Relaxed structures from a DFT study of C2H2 adsorbed on Si/Ti-terminated Ti5Si3(0001)

They can include metastable forms and reference structures, such as a clean host or a free molecule. Learned potentials proposed many of the starting structures, and made any amorphous part.

A slab (C2H2Si36Ti54, net moment 1.3 μB), relaxed in rev-vdW-DF2 with the first 48 atoms held:
94
Lattice="12.894 0 0 -6.447 11.1665 0 0 0 22.5" pbc="T T F"
Si 6.447 0.807 6
Si 2.525 1.458 6
Si 10.369 1.458 6
Ti 0 1.858 6
Ti 4.838 2.793 6
Ti 8.056 2.793 6
Si 0 4.529 6
Si 3.922 5.18 6
Si 8.972 5.18 6
Ti 6.447 5.58 6
Ti -1.609 6.515 6
Ti 1.609 6.515 6
Si 6.447 8.251 6
Si -2.525 8.902 6
Si 2.525 8.902 6
Ti 0 9.303 6
Ti -4.838 10.237 6
Ti 4.838 10.237 6
Ti 4.298 0 7.276
Ti 8.596 0 7.276
Ti -2.149 3.722 7.276
Ti 2.149 3.722 7.276
Ti -4.298 7.444 7.276
Ti 4.298 7.444 7.276
Ti 1.609 0.929 8.552
Ti 11.285 0.929 8.552
Ti 6.447 1.864 8.552
Si 3.922 2.264 8.552
Si 8.972 2.264 8.552
Si 0 2.915 8.552
Ti 4.838 4.651 8.552
Ti 8.056 4.651 8.552
Ti 0 5.586 8.552
Si -2.525 5.987 8.552
Si 2.525 5.987 8.552
Si 6.447 6.637 8.552
Ti -1.609 8.373 8.552
Ti 1.609 8.373 8.552
Ti 6.447 9.308 8.552
Si -3.922 9.709 8.552
Si 3.922 9.709 8.552
Si 0 10.36 8.552
Ti 4.298 0 9.829
Ti 8.596 0 9.829
Ti -2.149 3.722 9.829
Ti 2.149 3.722 9.829
Ti -4.298 7.444 9.829
Ti 4.298 7.444 9.829
Ti -1.59 6.538 11.017
Ti 1.589 6.539 11.016
Si 6.447 0.782 11.088
Si 2.554 1.474 11.087
Si 10.339 1.475 11.088
Ti 0 1.833 11.089
Ti 4.859 2.824 11.083
Ti 8.034 2.824 11.082
Si 0 4.51 11.111
Si 3.878 5.212 11.134
Si 9.014 5.212 11.134
Ti 6.447 5.557 11.092
Si 6.447 8.241 11.06
Si -2.566 8.923 11.106
Si 2.565 8.922 11.105
Ti 0 9.248 11.119
Ti -4.868 10.266 11.073
Ti 4.867 10.266 11.074
Ti 4.306 0.013 12.535
Ti 8.589 0.011 12.535
Ti 2.132 3.679 12.54
Ti 10.763 3.68 12.54
Ti 4.37 7.485 12.538
Ti 8.524 7.483 12.538
Ti 6.447 1.887 13.443
Ti 1.619 0.957 13.47
Ti 11.275 0.958 13.47
Ti 4.866 4.637 13.48
Ti 8.029 4.637 13.481
Ti 0 5.81 13.462
Si -2.59 5.963 13.507
Si 2.592 5.962 13.506
Ti -1.633 8.357 13.516
Ti 1.635 8.358 13.517
Ti 6.448 9.316 13.455
Si 3.959 2.283 13.697
Si 8.937 2.282 13.694
Si 0 2.906 13.709
Si 6.447 6.591 13.746
Si -3.954 9.747 13.664
Si 3.957 9.748 13.667
Si 0 10.307 13.671
C 0.001 7.469 14.732
C 0 8.864 14.989
H 0.001 6.77 15.601
H 0 9.252 16.016

A slab (C2H2Si36Ti54, net moment 0.3 μB), relaxed in rev-vdW-DF2 with the first 48 atoms held:
94
Lattice="12.894 0 0 -6.447 11.1665 0 0 0 22.5" pbc="T T F"
Si 6.447 0.807 6
Si 2.525 1.458 6
Si 10.369 1.458 6
Ti 0 1.858 6
Ti 4.838 2.793 6
Ti 8.056 2.793 6
Si 0 4.529 6
Si 3.922 5.18 6
Si 8.972 5.18 6
Ti 6.447 5.58 6
Ti -1.609 6.515 6
Ti 1.609 6.515 6
Si 6.447 8.251 6
Si -2.525 8.902 6
Si 2.525 8.902 6
Ti 0 9.303 6
Ti -4.838 10.237 6
Ti 4.838 10.237 6
Ti 4.298 0 7.276
Ti 8.596 0 7.276
Ti -2.149 3.722 7.276
Ti 2.149 3.722 7.276
Ti -4.298 7.444 7.276
Ti 4.298 7.444 7.276
Ti 1.609 0.929 8.552
Ti 11.285 0.929 8.552
Ti 6.447 1.864 8.552
Si 3.922 2.264 8.552
Si 8.972 2.264 8.552
Si 0 2.915 8.552
Ti 4.838 4.651 8.552
Ti 8.056 4.651 8.552
Ti 0 5.586 8.552
Si -2.525 5.987 8.552
Si 2.525 5.987 8.552
Si 6.447 6.637 8.552
Ti -1.609 8.373 8.552
Ti 1.609 8.373 8.552
Ti 6.447 9.308 8.552
Si -3.922 9.709 8.552
Si 3.922 9.709 8.552
Si 0 10.36 8.552
Ti 4.298 0 9.829
Ti 8.596 0 9.829
Ti -2.149 3.722 9.829
Ti 2.149 3.722 9.829
Ti -4.298 7.444 9.829
Ti 4.298 7.444 9.829
Si 6.448 0.763 11.089
Si 2.558 1.478 11.107
Si 10.347 1.462 11.096
Ti 0.009 1.852 11.076
Ti 4.858 2.803 11.062
Ti 8.03 2.808 11.073
Si 0.023 4.527 11.054
Si 3.894 5.193 11.097
Si 9.008 5.203 11.114
Ti 6.447 5.531 11.073
Ti -1.58 6.539 11.081
Ti 1.601 6.55 11.074
Si 6.448 8.201 11.103
Si -2.562 8.922 11.088
Si 2.564 8.939 11.111
Ti -0.001 9.259 11.079
Ti 4.873 10.242 11.056
Ti -4.888 10.261 11.095
Ti 2.136 3.74 12.534
Ti -2.027 3.78 12.485
Ti 4.296 7.417 12.539
Ti -4.288 7.459 12.54
Ti -2.152 11.152 12.541
Ti 8.538 0.034 12.615
Ti 11.47 0.83 13.377
Ti 6.442 1.942 13.418
Ti -0.009 5.582 13.448
Ti 1.628 0.94 13.495
Si 9.206 2.308 13.544
Ti 8.03 4.554 13.517
Ti 4.824 4.662 13.489
Ti -1.655 8.367 13.473
Ti 1.603 8.385 13.46
Ti 6.436 9.277 13.488
Si 3.925 2.279 13.633
Si 6.466 6.598 13.644
Si 3.932 9.713 13.637
Si 0.027 2.879 13.722
Si -2.511 5.992 13.667
Si 2.484 6.007 13.678
Si -3.965 9.729 13.69
Si -0.05 10.266 13.673
C 7.965 1.463 14.78
C 7.85 2.913 14.852
H 8.184 0.813 15.629
H 7.975 3.431 15.821
